Relaxed surfaces of Ba2Pd17 (R-3m)

Miller indices refer to the conventional cell with roughly a = 9.4 Å, c = 13.7 Å. A slab's termination, or an adsorbate's site, needn't be the most stable one. Unless it was free, the lattice is the bulk crystal's, which may come from another functional.

A (10-11) slab (4 Ba and 34 Pd atoms), relaxed in RPBE with the first 19 atoms held:
38
Lattice="7.1374 0 0 -0.8698 7.0842 0 0 0 28.7858" pbc="T T F"
Pd 5.392 1.544 11.017
Pd 0.88 5.536 11.409
Pd 0.959 0.994 12.378
Pd 5.398 6.011 12.378
Ba 3.252 3.437 12.715
Pd -0.367 3.471 12.745
Pd 2.778 7.025 12.745
Pd 5.833 1.154 13.843
Pd 0.88 2.368 14.942
Pd 4.025 5.922 14.942
Ba 0.406 5.955 14.972
Pd 3.569 1.314 15.309
Pd 5.398 3.382 15.309
Pd 2.778 3.857 16.278
Pd 6.273 0.765 16.67
Pd 1.829 1.539 17.365
Pd 0.09 3.607 17.365
Pd 4.963 5.081 17.365
Pd 2.699 6.556 17.365
Ba 1.25 5.209 7.938
Pd 1.684 1.594 7.978
Pd 4.891 5.218 7.978
Pd 4.48 0.58 8.305
Pd 6.238 2.566 8.305
Pd 3.614 3.117 9.206
Pd 7.13 0.007 9.59
Pd 2.703 0.794 10.344
Pd 0.947 2.859 10.322
Pd 5.809 4.304 10.344
Pd 3.545 5.796 10.322
Pd 4.512 2.323 18.06
Pd 0.035 6.283 18.466
Pd 0.074 1.734 19.399
Pd 4.556 6.8 19.399
Pd 2.804 0.7 19.739
Pd 5.915 4.216 19.739
Ba 2.386 4.204 19.843
Pd 4.903 1.977 20.824

A (10-11) slab with O added as an adsorbate (4 Ba, 1 O and 34 Pd atoms), relaxed in RPBE with the first 30 atoms held:
39
Lattice="7.1374 0 0 -0.8698 7.0842 0 0 0 28.7858" pbc="T T F"
Pd 1.684 1.594 6.728
Ba 1.25 5.209 6.688
Pd 4.891 5.218 6.728
Pd 4.48 0.58 7.055
Pd 6.238 2.566 7.055
Pd 3.614 3.117 7.956
Pd 7.13 0.007 8.34
Pd 2.703 0.794 9.094
Pd 0.947 2.859 9.072
Pd 5.809 4.304 9.094
Pd 3.545 5.796 9.072
Pd 5.392 1.544 9.767
Pd 0.88 5.536 10.159
Pd 0.959 0.994 11.128
Pd 5.398 6.011 11.128
Ba 3.252 3.437 11.465
Pd -0.367 3.471 11.495
Pd 2.778 7.025 11.495
Pd 5.833 1.154 12.593
Pd 0.88 2.368 13.692
Pd 4.025 5.922 13.692
Ba 0.406 5.955 13.722
Pd 3.569 1.314 14.059
Pd 5.398 3.382 14.059
Pd 2.778 3.857 15.028
Pd 6.273 0.765 15.42
Pd 1.829 1.539 16.115
Pd 0.09 3.607 16.115
Pd 4.963 5.081 16.115
Pd 2.699 6.556 16.115
Pd 4.512 2.343 16.764
Pd 0.035 6.272 17.215
Pd 0.011 1.723 18.124
Pd 4.552 6.76 18.136
Pd 2.739 0.715 18.514
Pd 5.928 4.212 18.487
Ba 2.329 4.174 18.827
Pd 4.911 1.984 19.531
O 2.998 1.969 20.055
